Relaxed structures from a DFT study of Ta in place of Al at the 180° domain wall on (10-10) in wurtzite AlN

They can include metastable forms and reference structures, such as a clean host or a free molecule. Learned potentials proposed many of the starting structures, and made any amorphous part.

The defect with the wall at one place (Al107N108Ta, charge +2), relaxed in r2SCAN+rVV10:
216
Lattice="9.9454 0 0 0 9.3111 0 -0.0006 1.5534 24.2525" pbc="T T T"
N 2.727 2.242 0.942
Al 4.646 2.242 0.942
N 7.699 2.242 0.941
Al 9.619 2.242 0.94
N 2.727 5.346 0.942
Al 4.646 5.346 0.942
N 7.699 5.346 0.941
Al 9.619 5.346 0.94
N 2.727 8.449 0.942
Al 4.646 8.449 0.942
N 7.699 8.449 0.942
Al 9.619 8.449 0.941
N 0.258 0.69 1.81
Al 2.145 0.69 1.795
N 5.23 0.69 1.813
Al 7.117 0.69 1.795
N 0.258 3.794 1.809
Al 2.145 3.794 1.794
N 5.231 3.794 1.812
Al 7.117 3.794 1.794
N 0.258 6.897 1.811
Al 2.145 6.898 1.795
N 5.23 6.898 1.813
Al 7.117 6.897 1.795
N 2.737 0.69 3.602
Al 4.631 0.691 3.595
N 7.71 0.691 3.603
Al 9.604 0.691 3.591
N 2.738 3.794 3.6
Al 4.632 3.794 3.595
N 7.71 3.794 3.602
Al 9.604 3.794 3.589
N 2.737 6.898 3.602
Al 4.631 6.897 3.595
N 7.71 6.897 3.603
Al 9.604 6.897 3.591
N 0.251 2.244 4.491
Al 2.15 2.243 4.477
N 5.223 2.242 4.497
Al 7.12 2.243 4.478
N 0.251 5.344 4.491
Al 2.15 5.345 4.477
N 5.223 5.346 4.497
Al 7.12 5.345 4.478
N 0.251 8.45 4.492
Al 2.149 8.45 4.477
N 5.222 8.45 4.498
Al 7.119 8.45 4.477
N 2.734 2.244 6.288
Al 4.63 2.245 6.271
N 7.708 2.244 6.29
Al 9.603 2.25 6.259
N 2.734 5.344 6.288
Al 4.63 5.343 6.271
N 7.708 5.345 6.29
Al 9.603 5.338 6.259
N 2.732 8.45 6.29
Al 4.629 8.45 6.272
N 7.706 8.45 6.29
Al 9.601 8.45 6.26
N 0.248 0.693 7.17
Al 2.147 0.694 7.154
N 5.217 0.691 7.186
Al 7.109 0.694 7.151
N 0.246 3.794 7.185
Al 2.145 3.794 7.164
N 5.218 3.794 7.187
Al 7.113 3.794 7.164
N 0.248 6.896 7.17
Al 2.147 6.894 7.154
N 5.217 6.898 7.186
Al 7.109 6.895 7.151
Al 9.584 0.743 8.91
Al 9.584 6.846 8.911
N 2.726 0.698 8.972
Al 4.625 0.706 8.956
N 7.7 0.689 8.977
N 2.724 3.795 8.979
Al 4.625 3.795 8.96
N 7.706 3.794 8.978
Al 9.6 3.795 8.953
N 2.726 6.891 8.972
Al 4.625 6.883 8.956
N 7.7 6.9 8.977
N 0.257 8.45 9.821
Al 2.21 8.45 9.825
Al 7.064 8.45 9.796
N 0.239 2.238 9.88
Al 2.142 2.248 9.858
N 5.212 2.244 9.875
Al 7.1 2.25 9.852
Al 2.142 5.341 9.858
N 5.212 5.345 9.874
Al 7.1 5.339 9.852
N 0.239 5.351 9.88
N 5.189 8.45 9.878
N 7.708 2.239 11.659
N 2.735 2.25 11.661
Al 4.625 2.258 11.663
Al 9.584 2.302 11.655
N 2.735 5.339 11.661
Al 4.625 5.331 11.663
Al 9.584 5.288 11.656
N 7.708 5.35 11.659
N 2.68 8.45 11.668
Al 4.608 8.45 11.67
N 7.693 8.45 11.663
Ta 9.646 8.45 11.678
Al 2.165 3.795 12.55
N 5.208 3.795 12.54
Al 7.118 3.795 12.543
N 5.171 6.9 12.543
N 5.171 10 12.543
N 0.24 3.794 12.551
N 0.257 6.845 12.576
Al 2.251 6.867 12.576
Al 7.07 6.851 12.555
Al 2.251 10.034 12.576
Al 7.07 10.05 12.555
N 0.257 10.055 12.575
Al 0.341 3.795 14.445
N 2.257 3.795 14.415
Al 5.313 3.795 14.434
N 7.235 3.795 14.405
N 2.271 6.897 14.426
Al 5.3 6.898 14.448
N 7.226 6.899 14.4
N 2.27 10.004 14.426
Al 5.3 10.003 14.448
N 7.226 10.002 14.4
Al 0.375 6.881 14.509
Al 0.375 10.02 14.509
N 4.73 2.246 15.291
Al 7.806 2.246 15.293
N 9.698 2.248 15.298
Al 2.85 2.257 15.31
Al 2.849 5.332 15.31
N 4.729 5.344 15.29
Al 7.806 5.344 15.293
N 9.698 5.341 15.298
Al 2.852 8.45 15.316
N 4.729 8.45 15.294
Al 7.803 8.45 15.29
N 9.702 8.45 15.278
Al 0.35 2.249 17.116
N 2.244 2.244 17.081
Al 5.325 2.244 17.104
N 7.219 2.242 17.073
Al 0.35 5.341 17.116
N 2.244 5.346 17.081
Al 5.325 5.346 17.104
N 7.219 5.347 17.073
Al 0.348 8.45 17.117
N 2.241 8.45 17.08
Al 5.327 8.45 17.108
N 7.222 8.45 17.07
Al 2.834 3.795 17.993
N 4.73 3.795 17.974
Al 7.801 3.795 17.986
N 9.699 3.795 17.98
Al 2.833 6.897 17.991
N 4.73 6.899 17.972
Al 7.803 6.897 17.985
N 9.701 6.898 17.972
Al 2.833 10.004 17.991
N 4.73 10.002 17.972
Al 7.803 10.004 17.985
N 9.701 10.003 17.972
Al 0.343 3.795 19.786
N 2.241 3.795 19.768
Al 5.317 3.795 19.781
N 7.214 3.795 19.764
Al 0.344 6.899 19.783
N 2.241 6.899 19.766
Al 5.317 6.899 19.781
N 7.215 6.899 19.763
Al 0.344 10.003 19.783
N 2.241 10.003 19.766
Al 5.317 10.003 19.781
N 7.215 10.002 19.762
Al 2.834 2.243 20.665
N 4.728 2.243 20.659
Al 7.806 2.243 20.662
N 9.7 2.243 20.66
Al 2.834 5.347 20.665
N 4.728 5.347 20.659
Al 7.806 5.347 20.662
N 9.7 5.348 20.66
Al 2.834 8.451 20.664
N 4.728 8.451 20.659
Al 7.806 8.451 20.662
N 9.7 8.451 20.659
N 2.235 2.243 22.45
N 7.208 2.243 22.448
N 2.235 5.347 22.45
N 7.208 5.347 22.448
N 2.236 8.451 22.449
N 7.208 8.451 22.448
Al 0.349 2.243 22.463
Al 5.322 2.243 22.463
Al 0.349 5.347 22.463
Al 5.321 5.347 22.463
Al 0.349 8.451 22.463
Al 5.322 8.451 22.463
Al 2.821 3.795 23.317
N 4.74 3.795 23.319
Al 7.792 3.795 23.316
N 9.712 3.795 23.318
Al 2.821 6.899 23.317
N 4.74 6.899 23.319
Al 7.792 6.899 23.316
N 9.712 6.899 23.318
Al 2.821 10.002 23.317
N 4.74 10.002 23.32
Al 7.792 10.003 23.316
N 9.712 10.002 23.319

The defect with the wall at one place (Al107N108Ta, charge +2), relaxed in r2SCAN+rVV10:
216
Lattice="9.9454 0 0 0 9.3111 0 -0.0006 1.5534 24.2525" pbc="T T T"
N 2.728 2.242 0.941
Al 4.647 2.242 0.942
N 7.701 2.242 0.941
Al 9.62 2.242 0.94
N 2.729 5.346 0.941
Al 4.647 5.346 0.942
N 7.701 5.346 0.941
Al 9.62 5.346 0.94
N 2.728 8.449 0.942
Al 4.647 8.449 0.942
N 7.701 8.449 0.942
Al 9.62 8.449 0.941
N 0.259 0.69 1.81
Al 2.146 0.69 1.794
N 5.231 0.69 1.813
Al 7.118 0.69 1.795
N 0.259 3.794 1.809
Al 2.146 3.794 1.793
N 5.231 3.794 1.812
Al 7.118 3.794 1.794
N 0.259 6.897 1.811
Al 2.146 6.897 1.794
N 5.231 6.898 1.813
Al 7.118 6.897 1.795
N 2.737 0.69 3.602
Al 4.631 0.691 3.595
N 7.709 0.691 3.603
Al 9.603 0.691 3.591
N 2.737 3.794 3.6
Al 4.631 3.794 3.594
N 7.71 3.794 3.602
Al 9.603 3.794 3.588
N 2.737 6.898 3.602
Al 4.631 6.897 3.595
N 7.709 6.897 3.603
Al 9.603 6.897 3.591
N 0.25 2.244 4.49
Al 2.149 2.244 4.476
N 5.222 2.242 4.497
Al 7.119 2.243 4.478
N 0.25 5.344 4.49
Al 2.149 5.345 4.476
N 5.222 5.346 4.497
Al 7.119 5.345 4.478
N 0.25 8.45 4.492
Al 2.148 8.45 4.476
N 5.221 8.45 4.498
Al 7.118 8.45 4.477
N 2.732 2.244 6.287
Al 4.629 2.245 6.271
N 7.706 2.244 6.29
Al 9.601 2.25 6.258
N 2.732 5.344 6.287
Al 4.629 5.343 6.271
N 7.706 5.345 6.29
Al 9.601 5.338 6.258
N 2.731 8.45 6.289
Al 4.628 8.45 6.271
N 7.704 8.45 6.291
Al 9.599 8.45 6.26
N 0.246 0.693 7.169
Al 2.146 0.694 7.153
N 5.215 0.691 7.186
Al 7.107 0.694 7.153
N 0.244 3.794 7.184
Al 2.144 3.794 7.164
N 5.216 3.794 7.187
Al 7.111 3.794 7.167
N 0.246 6.895 7.169
Al 2.146 6.894 7.153
N 5.215 6.898 7.186
Al 7.107 6.895 7.153
Al 9.58 0.744 8.908
Al 9.58 6.845 8.908
N 2.724 0.699 8.97
Al 4.623 0.705 8.955
N 7.697 0.689 8.979
N 2.722 3.794 8.977
Al 4.622 3.794 8.96
N 7.702 3.794 8.981
Al 9.596 3.794 8.952
N 2.724 6.89 8.97
Al 4.623 6.883 8.955
N 7.697 6.9 8.979
N 0.257 8.45 9.817
Al 2.211 8.45 9.825
Al 7.065 8.45 9.804
N 0.236 2.238 9.88
Al 2.142 2.249 9.861
N 5.209 2.244 9.875
Al 7.099 2.249 9.86
Al 2.142 5.34 9.861
N 5.209 5.345 9.875
Al 7.099 5.339 9.86
N 0.236 5.351 9.88
N 5.187 8.45 9.88
N 2.725 2.25 11.662
N 7.697 2.239 11.667
Al 4.625 2.255 11.659
Al 9.582 2.302 11.652
N 2.725 5.339 11.662
Al 4.625 5.334 11.659
N 7.697 5.35 11.667
Al 9.582 5.287 11.652
N 2.664 8.45 11.667
Al 4.608 8.45 11.668
N 7.698 8.45 11.667
Ta 9.648 8.45 11.671
N 0.245 3.794 12.576
Al 2.146 3.795 12.573
N 5.212 3.794 12.565
Al 7.098 3.795 12.573
N 0.261 6.847 12.598
Al 7.064 6.849 12.594
Al 2.212 6.864 12.587
N 5.189 6.902 12.563
Al 2.212 10.036 12.587
N 5.189 9.998 12.563
N 0.261 10.053 12.598
Al 7.064 10.051 12.594
N 7.711 3.795 14.349
N 7.709 6.898 14.349
N 7.709 10.002 14.349
N 2.738 3.795 14.353
Al 4.626 3.795 14.378
Al 9.595 3.795 14.391
N 2.738 6.896 14.364
Al 4.626 6.896 14.395
N 2.738 10.004 14.364
Al 4.626 10.004 14.395
Al 9.581 6.879 14.462
Al 9.581 10.022 14.462
N 5.211 2.244 15.228
N 0.243 2.253 15.243
Al 7.123 2.253 15.245
N 0.243 5.336 15.243
N 5.211 5.345 15.228
Al 7.123 5.337 15.245
N 0.239 8.45 15.226
Al 2.166 8.45 15.248
N 5.208 8.45 15.23
Al 7.117 8.45 15.244
Al 2.166 2.251 15.251
Al 2.166 5.338 15.251
Al 0.347 2.248 17.142
N 2.263 2.244 17.107
Al 5.312 2.244 17.128
N 7.234 2.243 17.1
Al 0.347 5.342 17.142
N 2.263 5.346 17.107
Al 5.312 5.346 17.128
N 7.234 5.347 17.1
Al 0.346 8.45 17.14
N 2.26 8.45 17.103
Al 5.313 8.45 17.131
N 7.235 8.45 17.098
Al 2.846 3.795 17.987
N 4.73 3.795 17.977
Al 7.813 3.795 17.982
N 9.7 3.795 17.983
Al 2.844 6.898 17.984
N 4.729 6.899 17.975
Al 7.813 6.898 17.981
N 9.701 6.898 17.974
Al 2.844 10.003 17.984
N 4.729 10.002 17.975
Al 7.813 10.003 17.98
N 9.701 10.003 17.974
Al 0.352 3.795 19.791
N 2.248 3.795 19.767
Al 5.326 3.795 19.786
N 7.22 3.795 19.764
Al 0.352 6.899 19.787
N 2.247 6.899 19.765
Al 5.325 6.899 19.785
N 7.22 6.899 19.763
Al 0.352 10.002 19.787
N 2.247 10.002 19.765
Al 5.325 10.003 19.785
N 7.22 10.002 19.763
Al 2.838 2.243 20.663
N 4.733 2.243 20.659
Al 7.81 2.243 20.661
N 9.705 2.242 20.66
Al 2.838 5.347 20.663
N 4.733 5.347 20.659
Al 7.81 5.347 20.661
N 9.705 5.348 20.66
Al 2.838 8.451 20.662
N 4.733 8.451 20.659
Al 7.81 8.451 20.661
N 9.705 8.451 20.658
N 2.239 2.243 22.449
N 7.212 2.243 22.448
N 2.239 5.347 22.449
N 7.212 5.347 22.448
N 2.239 8.451 22.448
N 7.212 8.451 22.447
Al 0.353 2.243 22.464
Al 5.325 2.243 22.464
Al 0.353 5.348 22.464
Al 5.325 5.347 22.464
Al 0.352 8.451 22.463
Al 5.325 8.451 22.463
Al 2.823 3.795 23.316
N 4.743 3.795 23.319
Al 7.795 3.795 23.315
N 9.715 3.795 23.318
Al 2.823 6.899 23.316
N 4.743 6.899 23.319
Al 7.795 6.899 23.315
N 9.715 6.899 23.318
Al 2.823 10.002 23.316
N 4.743 10.002 23.32
Al 7.795 10.003 23.316
N 9.715 10.002 23.319
